Relaxed surfaces of SrAl2As2O7 (R-3)

Miller indices refer to the conventional cell with roughly a = 5.2 Å, c = 23.3 Å. A slab's termination, or an adsorbate's site, needn't be the most stable one. Unless it was free, the lattice is the bulk crystal's, which may come from another functional.

A (0001) slab (8 Al, 8 As, 28 O and 4 Sr atoms), relaxed in r2SCAN:
48
Lattice="5.2146 0 0 0 9.0319 0 0 0 31.0151" pbc="T T F"
Sr 5.043 8.919 8.487
O 3.829 6.54 8.968
O 0.39 4.217 9.125
O 1.207 6.995 9.101
O 3.862 2.188 9.238
O 1.086 1.672 9.445
Al 0.033 5.803 9.712
O 2.976 8.794 9.659
As 2.644 7.122 10.13
Al 2.629 1.398 10.19
As 5.2 2.891 10.164
O 5.14 5.935 11.42
O 2.675 1.627 11.853
As 0.081 0.094 13.105
As 2.502 4.427 13.07
Al 5.126 6.038 13.114
Al 2.675 1.495 13.541
O 4.654 7.613 13.784
O 3.998 4.917 13.913
O 1.461 5.631 13.881
O 1.594 0.182 14.053
O 4.332 1.212 14.111
O 2.13 3.065 14.178
Sr 2.668 7.302 15.439
Sr 5.154 3.236 15.576
O 0.477 7.472 16.837
O 3.49 0.293 16.904
O 1.013 1.324 16.962
O 1.147 4.906 17.134
O 3.824 5.62 17.103
O 3.168 2.924 17.231
Al 5.147 0.011 17.474
As 2.526 1.411 17.91
Al 2.696 4.499 17.901
As 0.105 6.11 17.945
O 5.146 8.91 19.162
O 2.682 4.602 19.595
Al 5.193 0.107 20.825
As 5.178 3.416 20.885
As 2.622 7.646 20.851
Al 2.574 4.734 21.303
O 4.846 1.743 21.356
O 1.521 8.865 21.57
O 3.96 8.349 21.777
O 1.401 3.543 21.914
O 2.218 6.321 21.89
O 3.993 3.998 22.047
Sr 2.779 1.618 22.528

A (0001) slab (4 Al, 4 As, 14 O and 2 Sr atoms), relaxed in r2SCAN with the first 10 atoms held:
24
Lattice="5.2146 0 0 -2.6073 4.516 0 0 0 29.473" pbc="T T F"
Al 2.607 1.505 11.756
O 1.515 0.275 12.423
O 4.219 1.175 12.423
O 2.088 3.066 12.423
Sr 0 3.011 13.966
O 3.603 0.331 15.508
O 1.092 1.23 15.508
O 3.127 2.955 15.508
Al 0 0 16.175
As 2.607 1.505 16.411
O 0.991 1.787 7.739
O -1.555 2.764 7.739
O 0.564 4.48 7.739
Al 2.607 1.505 8.357
As 0 3.011 8.381
O 2.607 1.505 10.077
As 0 0 11.494
O 0 0 17.886
As 0 3.011 19.324
Al 0 0 19.562
O -0.51 1.56 20.261
O 1.512 3.294 20.261
O -1.001 4.178 20.261
Sr 2.607 1.505 21.662

A (10-11) slab (12 Al, 12 As, 42 O and 6 Sr atoms), relaxed in r2SCAN with the first 26 atoms held:
72
Lattice="8.3679 0 0 3.2496 9.91 0 0 0 28.7029" pbc="T T F"
O 2.099 1.509 12.134
O 3.724 6.464 12.134
Sr 0 0 12.372
Sr 1.625 4.955 12.372
O 7.893 3.446 12.609
O 9.518 8.401 12.609
As 3.365 1.641 13.387
As 4.99 6.596 13.387
O 3.044 3.341 13.828
O 4.668 8.296 13.828
Al 7.389 3.065 14.268
Al 9.014 8.02 14.268
O 7.57 1.31 14.466
O 9.194 6.265 14.466
O 5.809 3.583 14.589
O 7.434 8.538 14.589
O 2.423 0.901 14.711
O 4.048 5.856 14.711
Al 4.228 4.101 14.91
Al 5.853 9.056 14.91
O 8.574 3.826 15.35
O 10.199 8.781 15.35
As 6.628 0.571 15.791
As 8.253 5.526 15.791
O 3.724 3.72 16.569
O 5.349 8.675 16.569
O 3.724 9.516 7.631
O 6.181 0.706 8.3
Sr 7.959 2.069 8.321
Sr 10.147 8.303 8.407
O 8.78 5.634 8.623
As 1.996 4.784 8.734
As 4.945 9.362 8.827
O 2.891 6.132 9.421
O 1.396 1.087 9.532
Al 5.47 0.835 9.857
Al 7.444 5.668 9.869
O 5.846 6.33 9.892
O 7.304 3.907 10.033
O 4.125 1.829 10.144
O 3.946 8.502 10.124
O 1.925 3.753 10.202
O 8.643 8.988 10.205
Al 4.254 6.756 10.4
Al 2.49 2.06 10.479
O 6.791 1.52 10.944
O 8.366 6.477 11.167
As 6.503 3.221 11.458
As 8.018 8.169 11.621
Sr 1.61 2.161 16.789
Sr 3.272 7.131 16.789
O 9.497 5.593 17.079
O 7.744 0.781 17.154
As 5.124 3.792 17.692
As 6.771 8.918 17.669
O 3.206 0.683 18.045
O 4.952 5.589 18.076
Al 9.228 5.04 18.766
Al 7.264 0.516 18.878
Al 6.241 6.35 18.913
O 10.691 8.575 18.899
O 1.248 3.362 18.962
O 4.332 3.193 19.074
O 6.055 8.044 19.052
O 7.671 5.579 19.288
O 5.642 0.703 19.426
Al 4.084 1.485 19.416
O 10.376 6.141 19.613
O 8.62 1.059 19.782
As 9.902 7.683 20.1
As 1.201 2.335 20.52
O 2.773 1.585 20.578

A (10-14) slab (6 Al, 6 As, 21 O and 3 Sr atoms), relaxed in r2SCAN:
36
Lattice="5.2146 0 0 0 9.8597 0 0 0 24.913" pbc="T T F"
O 1.611 5.873 7.768
Al 0.111 5.168 8.165
O 3.133 9.705 8.179
O 4.148 6.399 8.399
As 2.635 1.431 8.516
O 5.119 3.635 8.719
Sr 5.201 8.769 8.977
As 2.64 5.856 9.215
O 1.046 1.078 9.35
O 2.099 7.411 9.831
Al 5.174 2.352 9.869
O 3.559 1.703 10.09
O 4.239 8.576 11.337
O 0.526 2.881 11.476
Al 2.618 7.876 11.457
O 1.517 9.137 12.03
As 5.196 4.448 12.095
Sr 2.607 1.586 12.457
O 2.607 6.516 12.457
As 0.019 8.584 12.818
O 3.698 3.895 12.883
O 4.688 0.291 13.437
Al 2.597 5.156 13.456
O 0.975 4.456 13.576
O 1.656 1.469 14.823
Al 0.04 0.82 15.044
O 3.116 5.621 15.082
O 4.169 2.094 15.563
As 2.575 7.176 15.698
Sr 0.014 4.263 15.936
O 0.095 9.397 16.194
As 2.579 1.741 16.397
O 1.067 6.633 16.514
O 2.081 3.327 16.734
Al 5.104 7.863 16.748
O 3.604 7.158 17.145

A (02-21) slab (20 Al, 20 As, 70 O and 10 Sr atoms), relaxed in r2SCAN with the first 46 atoms held:
120
Lattice="10.4292 0 0 -2.6073 15.6875 0 0 0 26.6378" pbc="T T F"
O 2.607 11.224 11.275
O 7.822 11.224 11.275
Al 2.607 12.91 11.437
Al 7.822 12.91 11.437
O -0.996 13.543 11.83
O 4.219 13.543 11.83
As 0 1.856 11.884
As 5.215 1.856 11.884
O 3.699 0.931 12.071
O 8.914 0.931 12.071
O 2.088 5.664 12.195
O 7.303 5.664 12.195
Sr 0 7.194 12.398
Sr 5.215 7.194 12.398
O 3.127 8.723 12.602
O 8.341 8.723 12.602
O 1.515 13.457 12.726
O 6.73 13.457 12.726
As 0 12.531 12.913
As 5.215 12.531 12.913
O 0.996 0.844 12.966
O 6.21 0.844 12.966
Al 2.607 1.477 13.36
Al 7.822 1.477 13.36
O 2.607 3.164 13.522
O 7.822 3.164 13.522
Al 2.607 4.85 13.685
Al 7.822 4.85 13.685
O 4.219 5.483 14.078
O 9.433 5.483 14.078
As 2.607 9.483 14.131
As 7.822 9.483 14.131
O 1.092 8.558 14.319
O 6.307 8.558 14.319
O -0.519 13.291 14.443
O 4.695 13.291 14.443
Sr 2.607 14.821 14.646
Sr 7.822 14.821 14.646
O 3.127 0.663 14.849
O 8.341 0.663 14.849
O 1.515 5.396 14.973
O 6.73 5.396 14.973
As 0 4.471 15.16
As 5.215 4.471 15.16
O 3.603 8.471 15.214
O 8.818 8.471 15.214
O 0.049 5.897 7.787
O 0.233 8.835 8.029
O 6.222 0.293 8.136
Sr 8.665 7.124 8.296
Sr 2.006 7.235 8.329
As 7.525 14.446 8.264
As 2.239 14.869 8.278
O -1.497 15.539 8.251
O 9.129 0.236 8.489
O 4.944 6.836 8.5
O -0.023 3.004 8.586
O 5.153 3.5 8.637
O 3.866 0.653 8.678
Al 0.107 1.32 8.779
Al 5.284 1.769 8.802
Al 0.173 4.665 8.98
As 5.259 8.538 9.039
Al 5.288 5.161 9.216
As 0.014 9.78 9.441
O 6.995 5.539 9.529
O 1.799 5.17 9.588
O 3.686 8.761 9.805
O 8.945 8.911 9.945
O 7.395 13.877 9.981
O 2.308 14.075 9.984
O 9.471 5.371 10.329
Sr 5.044 15.309 10.342
O 5.913 1.33 10.404
Sr -0.108 15.28 10.415
O 0.594 1.085 10.455
O 6.256 8.605 10.562
O 1.105 8.808 10.574
O 4.271 5.401 10.665
As 7.888 4.642 10.765
As 2.737 4.52 10.913
Al 2.67 9.527 11.06
Al 7.76 9.518 11.084
Al 5.237 9.095 15.7
Al 0.006 8.988 15.759
O 5.257 10.813 15.899
O 0.046 10.697 15.993
Al -0.205 12.409 15.991
Al 5.336 12.546 15.985
As 2.505 1.716 16.212
As 7.855 1.746 16.243
O 1.525 12.988 16.277
O 0.973 0.897 16.411
O 6.179 1.071 16.548
O 6.75 13.444 16.474
O 4.634 5.219 16.611
Sr 2.719 6.703 16.645
O -0.655 5 16.66
Sr 8.022 6.674 16.723
O 0.312 7.847 17.128
O 5.639 8.104 17.117
As 2.611 12.009 17.135
O 3.953 13.012 17.055
O -1.161 13.235 17.145
O 8.667 0.897 17.472
O 3.543 1.046 17.494
Al 5.057 1.848 17.612
Al -0.065 1.114 17.877
As 7.779 13.499 18.053
Al -0.029 4.492 18.257
Al 5.132 4.994 18.286
O 0.132 2.793 18.421
O 1.388 5.623 18.408
O 5.285 3.292 18.462
O -2.443 15.157 18.531
O 6.541 6.063 18.581
O 4.128 6.439 18.832
As 5.535 7.534 18.838
As 0.395 7.051 18.858
O -0.976 5.952 18.962
